Relaxed crystal structures

Ba4Ag4Si2Te9 (Pbam), relaxed in r2SCAN+rVV10:
{"group": "Pbam", "cell": {"a": 8.658, "b": 13.598, "c": 10.249}, "sites": [["Ag", "4e", 0, 0, 0.1386], ["Ag", "4g", 0.2333, 0.1212, 0], ["Ba", "8i", 0.1186, 0.3246, 0.2407], ["Si", "4h", 0.078, 0.07, 0.5], ["Te", "2c", 0, 0.5, 0], ["Te", "4g", 0.0835, 0.8129, 0], ["Te", "4h", 0.0979, 0.785, 0.5], ["Te", "8i", 0.2448, 0.0632, 0.298]]}
